Relaxed point defects in TlInS2 (C2/c)

Each is one defect in a periodic cell, named by the atoms that it adds and removes. Nearby atoms may have rearranged, and its site needn't be the most stable one. Unless it was free, the lattice is the bulk crystal's, which may come from another functional.

In in place of one Tl atom (In17S32Tl15, charge +2), relaxed in r2SCAN:
64
Lattice="0 -11.017 0 -11.0446 0 0.0167 2.6997 0 -15.0661" pbc="T T T"
S 1.862 -8.742 -14.217
S -6.122 -6.22 -14.054
S -3.753 -3.12 -14.099
S -0.5 -0.879 -14.089
Tl -3.813 -8.533 -13.538
Tl 1.78 -3.198 -13.375
Tl -0.541 -6.392 -13.164
Tl -6.049 -0.796 -13.217
In 0.729 -10.3 -12.665
In -7.656 -7.552 -12.663
In -4.909 -4.653 -12.56
In -2.124 -2.01 -12.614
S -6.143 -8.947 -11.29
S -0.647 -3.51 -11.31
S -3.525 -6.193 -11.191
S -8.998 -6.036 -11.216
S -8.937 -0.779 -11.222
S -3.45 -0.446 -11.198
S -0.63 -8.952 -11.087
S -6.303 -3.252 -11.013
In -7.6 -10.299 -9.847
In -2.088 -4.788 -9.764
In 0.816 -7.513 -9.682
In -4.696 -1.927 -9.668
Tl -3.251 -8.836 -9.487
Tl -6.271 -6.133 -9.407
Tl -9.093 -3.439 -9.321
Tl -0.746 -0.825 -9.266
S -0.716 -6.214 -8.277
S -3.241 -3.23 -8.219
S -8.674 -8.87 -8.139
S -6.244 -0.453 -8.107
S -1.861 -10.184 -6.77
S -4.851 -7.595 -6.817
S -7.527 -4.628 -6.713
S 0.442 -2.31 -6.631
In -6.544 -9.485 -6.422
Tl 0.427 -7.869 -5.736
Tl -1.745 -4.628 -5.727
Tl -5.05 -2.475 -5.635
In -3.301 -8.917 -5.275
In -6.317 -6.167 -5.282
In -0.784 -0.75 -5.19
In -9.018 -3.439 -5.116
S -7.703 -8.115 -4.496
S -5.08 -10.5 -4.441
S -1.997 -7.594 -3.718
S -10.35 -5.02 -3.699
S -7.557 -2.091 -3.652
S -2.275 -2.119 -3.745
S 0.419 -10.273 -3.631
S -5.147 -4.88 -3.592
In -6.276 -9.166 -2.653
In -3.58 -6.307 -2.324
In -0.748 -3.513 -2.335
In -9.121 -0.722 -2.339
Tl -2.164 -10.284 -1.715
Tl -10.093 -7.805 -1.651
Tl -7.929 -4.437 -1.591
Tl -4.588 -2.402 -1.561
S -4.778 -8.048 -1.072
S -7.826 -10.105 -1.006
S -2.389 -4.695 -0.876
S -10.32 -2.24 -0.795

In in place of one Tl atom (In17S32Tl15, charge +1, atomic moments summing to 0.7 μB), loosely relaxed in r2SCAN:
64
Lattice="0 -11.017 0 -11.0446 0 0.0167 2.6997 0 -15.0661" pbc="T T T"
S 1.86 -8.785 -14.23
S -3.7 -3.208 -14.159
S -6.089 -6.294 -14.126
S -0.468 -0.908 -14.125
Tl -3.758 -8.617 -13.422
Tl 1.819 -3.204 -13.363
Tl -0.537 -6.404 -13.233
Tl -6.071 -0.818 -13.222
In 0.708 -10.318 -12.664
In -7.652 -7.567 -12.714
In -2.105 -2.048 -12.676
In -4.89 -4.729 -12.629
S -6.161 -8.966 -11.318
S 2.023 -6.06 -11.303
S -0.642 -3.52 -11.322
S -3.462 -0.508 -11.278
S -0.747 -8.962 -11.181
S -3.526 -6.236 -11.201
S -8.955 -0.767 -11.189
S -6.326 -3.357 -11.12
In -7.586 -10.3 -9.801
In 0.741 -7.555 -9.781
In -2.092 -4.814 -9.789
In -4.76 -1.994 -9.758
Tl -3.381 -8.924 -9.421
Tl -6.318 -6.239 -9.367
Tl -9.071 -3.471 -9.354
Tl -0.822 -0.853 -9.275
S -0.705 -6.216 -8.311
S -3.247 -3.234 -8.283
S -8.745 -8.783 -8.238
S -6.096 -0.491 -8.24
S -1.894 -10.161 -6.721
S -4.987 -7.7 -6.698
S -7.492 -4.603 -6.692
S 0.466 -2.259 -6.656
In -6.739 -9.609 -6.14
Tl 0.461 -7.888 -5.768
Tl -1.8 -4.647 -5.745
Tl -5.07 -2.373 -5.703
In -3.353 -8.9 -5.221
In -6.286 -6.13 -5.225
In -0.767 -0.728 -5.192
In -9.015 -3.416 -5.142
S -7.712 -7.874 -4.155
S -4.995 -10.461 -4.142
S -2.249 -2.115 -3.763
S -1.985 -7.552 -3.711
S -10.358 -4.992 -3.734
S -7.545 -2.053 -3.691
S 0.462 -10.264 -3.634
S -5.04 -4.789 -3.612
In -6.247 -9.052 -2.468
In -3.54 -6.243 -2.307
In -0.716 -3.482 -2.344
In -9.069 -0.691 -2.325
Tl -2.19 -10.218 -1.749
Tl -10.093 -7.755 -1.737
Tl -7.878 -4.467 -1.662
Tl -4.592 -2.313 -1.638
S -7.813 -10.118 -0.912
S -4.731 -7.902 -0.934
S -2.329 -4.652 -0.862
S -10.26 -2.245 -0.809
